Relaxed structures: Cmcm CsCuO(100) on R-3c Ga2O3(01-12)

1 cell of CsCuO(100) on 2 of Ga2O3(01-12), with [001] along [2-1-10]; the film is strained by +4.1% and +1.4% in the plane and −2.4% along its normal. The learned potential PET-MAD placed the film on the substrate, for up to three pairs of terminations. DFT then relaxed up to 6 Å on each side of the interface, with the rest of the substrate held and the rest of the film rigid, and the same atoms of each slab alone.

The interface (16 Cs, 16 Cu, 40 Ga and 76 O atoms), relaxed in r2SCAN+rVV10:
148
Lattice="4.9855 0 0 0 10.6395 0 0 0 53.76" pbc="T T F"
O 1.763 0.865 7.054
O 0.734 3.525 7.055
O 1.763 6.185 7.054
O 0.734 8.844 7.055
Ga 2.32 2.64 7.479
Ga 0.178 5.299 7.479
Ga 2.32 7.96 7.479
Ga 0.178 10.618 7.479
O 4.029 1.434 8.043
O 3.454 4.095 8.043
O 4.029 6.754 8.043
O 3.454 9.415 8.043
Ga 2.539 0.275 8.855
Ga 4.943 2.933 8.855
Ga 2.539 5.594 8.855
Ga 4.943 8.253 8.855
O 1.713 2.186 9.287
O 0.785 4.846 9.286
O 1.713 7.506 9.287
O 0.785 10.166 9.286
O 3.261 0.429 10.64
O 4.22 3.087 10.639
O 3.261 5.749 10.64
O 4.22 8.406 10.639
Ga 2.491 2.326 11.011
Ga 0.003 4.985 11.009
Ga 2.491 7.646 11.011
Ga 0.003 10.305 11.009
O 0.98 1.133 11.768
O 1.513 3.793 11.768
O 0.98 6.453 11.768
O 1.513 9.113 11.768
Ga 0 2.605 12.532
Ga 2.493 5.265 12.532
Ga 0 7.925 12.532
Ga 2.493 10.585 12.532
O 3.249 1.842 12.87
O 4.229 4.502 12.87
O 3.249 7.162 12.87
O 4.229 9.821 12.87
O 1.736 0.101 14.297
O 0.756 2.76 14.297
O 1.736 5.42 14.297
O 0.756 8.08 14.297
Ga 2.493 1.997 14.635
Ga 0 4.657 14.635
Ga 2.493 7.317 14.635
Ga 0 9.977 14.635
O 4.005 0.809 15.399
O 3.473 3.469 15.399
O 4.005 6.129 15.399
O 3.473 8.789 15.399
Ga 0 2.281 16.163
Ga 2.493 4.941 16.163
Ga 0 7.601 16.163
Ga 2.493 10.261 16.163
O 1.736 1.518 16.501
O 0.756 4.178 16.501
O 1.736 6.838 16.501
O 0.756 9.498 16.501
O 4.229 2.437 17.928
O 3.249 5.097 17.928
O 4.229 7.756 17.928
O 3.249 10.416 17.928
Ga 2.493 1.674 18.266
Ga 0 4.333 18.266
Ga 2.493 6.993 18.266
Ga 0 9.653 18.266
O 0.972 0.478 19.013
O 1.503 3.143 19.003
O 0.988 5.805 19.002
O 1.518 8.466 19.009
Ga 4.97 1.935 19.787
Ga 2.485 4.599 19.759
Ga 0.017 7.278 19.758
Ga 2.496 9.939 19.786
O 3.281 6.513 20.133
O 3.226 1.192 20.161
O 4.2 3.849 20.15
O 4.224 9.162 20.168
O 0.717 2.095 21.511
O 1.683 4.772 21.477
O 0.831 7.397 21.475
O 1.722 10.052 21.515
Ga 2.436 1.367 21.944
Ga 4.926 3.896 21.941
Ga 2.581 6.684 21.885
Ga 4.965 9.377 21.939
O 3.985 0.15 22.741
O 4.016 5.486 22.722
O 3.416 2.836 22.779
O 3.493 8.12 22.774
Ga 2.306 4.32 23.207
Ga 0.201 6.958 23.212
Ga 2.381 9.669 23.357
O 1.724 0.802 23.697
Ga 0.005 1.593 23.654
O 0.73 3.447 23.734
O 0.786 8.725 23.727
O 1.74 6.06 23.802
O 4.518 1.282 25.469
Cu 3.282 10.634 25.944
Cs 3.406 7.154 26.064
Cu 0.761 10.637 26.106
Cs 1.954 3.123 26.275
O 2.076 9.56 26.721
Cs 3.919 1.492 29.014
Cu 4.773 4.944 29.011
O 3.529 6.268 28.987
Cs 1.025 8.283 29.018
O 1.04 3.633 29.082
Cu 2.284 4.959 29.088
O 3.735 0.936 31.936
Cs 1.243 2.9 31.937
Cs 3.735 6.983 31.934
O 1.239 8.946 31.933
Cu 2.489 10.257 31.934
Cu 4.983 10.265 31.936
Cs 3.735 1.663 34.864
O 1.239 3.626 34.863
Cu 2.489 4.937 34.864
Cu 4.983 4.945 34.865
O 3.735 6.256 34.867
Cs 1.243 8.22 34.867
O 3.735 0.936 37.796
Cs 1.243 2.9 37.797
Cs 3.735 6.983 37.793
O 1.239 8.946 37.793
Cu 2.489 10.257 37.794
Cu 4.983 10.265 37.795
Cs 3.735 1.663 40.723
O 1.239 3.626 40.723
Cu 2.489 4.937 40.724
Cu 4.983 4.945 40.725
O 3.735 6.256 40.726
Cs 1.243 8.22 40.727
Cs 1.249 2.907 43.608
Cs 3.738 6.986 43.607
O 3.729 0.947 43.765
O 1.236 8.938 43.76
Cu 2.484 10.26 43.763
Cu 4.979 10.267 43.764
O 1.223 3.625 46.447
Cu 2.473 4.946 46.448
Cu 4.968 4.955 46.449
O 3.717 6.274 46.452
Cs 3.735 1.858 46.634
Cs 1.243 8.043 46.629

The strained slab of Cmcm CsCuO(100) alone (16 Cs, 16 Cu and 16 O atoms), relaxed in r2SCAN+rVV10:
48
Lattice="4.9855 0 0 0 10.6395 0 0 0 34.56" pbc="T T F"
Cs 1.252 2.725 7.003
Cs 3.744 7.173 6.999
O 3.735 0.955 7.176
O 1.242 8.942 7.175
Cu 2.488 10.269 7.181
Cu 4.981 10.268 7.181
O 1.249 3.625 9.865
Cu 0.001 4.944 9.858
Cu 2.494 4.946 9.858
O 3.741 6.265 9.858
Cs 3.745 1.655 10.003
Cs 1.252 8.235 9.999
O 3.745 0.936 12.889
Cs 1.253 2.901 12.889
Cs 3.745 6.983 12.886
O 1.249 8.946 12.885
Cu 0.008 10.265 12.888
Cu 2.5 10.257 12.886
Cs 3.745 1.663 15.816
O 1.249 3.627 15.815
Cu 0.008 4.945 15.818
Cu 2.5 4.937 15.816
O 3.745 6.256 15.818
Cs 1.253 8.22 15.819
O 3.745 0.936 18.748
Cs 1.253 2.901 18.749
Cs 3.745 6.983 18.745
O 1.249 8.946 18.745
Cu 0.008 10.265 18.747
Cu 2.5 10.257 18.746
Cs 3.745 1.663 21.675
O 1.249 3.627 21.675
Cu 0.008 4.945 21.677
Cu 2.5 4.937 21.676
O 3.745 6.256 21.678
Cs 1.253 8.22 21.679
Cs 1.259 2.907 24.56
Cs 3.748 6.986 24.559
O 3.74 0.948 24.718
O 1.246 8.938 24.712
Cu 0.004 10.267 24.716
Cu 2.495 10.26 24.715
O 1.234 3.626 27.399
Cu 2.483 4.947 27.4
Cu 4.978 4.956 27.401
O 3.727 6.274 27.404
Cs 3.745 1.858 27.586
Cs 1.253 8.044 27.581
